Relaxed crystal structures

Ba3Sr4O7 (Immm), relaxed in r2SCAN:
{"group": "Immm", "cell": {"a": 3.763, "b": 5.336, "c": 26.466}, "sites": [["Ba", "2a", 0, 0, 0], ["Ba", "4i", 0, 0, 0.1451], ["Sr", "4i", 0, 0, 0.2852], ["Sr", "4i", 0, 0, 0.4282], ["O", "2d", 0.5, 0, 0.5], ["O", "4j", 0.5, 0, 0.0735], ["O", "4j", 0.5, 0, 0.2221], ["O", "4j", 0.5, 0, 0.3597]]}

Ba3SbBO3 (P63/mmc), relaxed in r2SCAN:
{"group": "P6_3/mmc", "cell": {"a": 5.594, "c": 14.652}, "sites": [["Ba", "2b", 0, 0, 0.25], ["Ba", "4f", "1/3", "2/3", 0.6098], ["Sb", "2a", 0, 0, 0], ["B", "2c", "1/3", "2/3", 0.25], ["O", "6h", 0.4769, 0.9538, 0.25]]}

Ba3Sr4O7 (R-3m), relaxed in r2SCAN:
{"group": "R-3m", "cell": {"a": 3.756, "c": 64.828}, "sites": [["Ba", "3a", 0, 0, 0], ["Ba", "6c", 0, 0, 0.4294], ["Sr", "6c", 0, 0, 0.1441], ["Sr", "6c", 0, 0, 0.2853], ["O", "6c", 0, 0, 0.0706], ["O", "6c", 0, 0, 0.2117], ["O", "6c", 0, 0, 0.3589], ["O", "3b", 0, 0, 0.5]]}
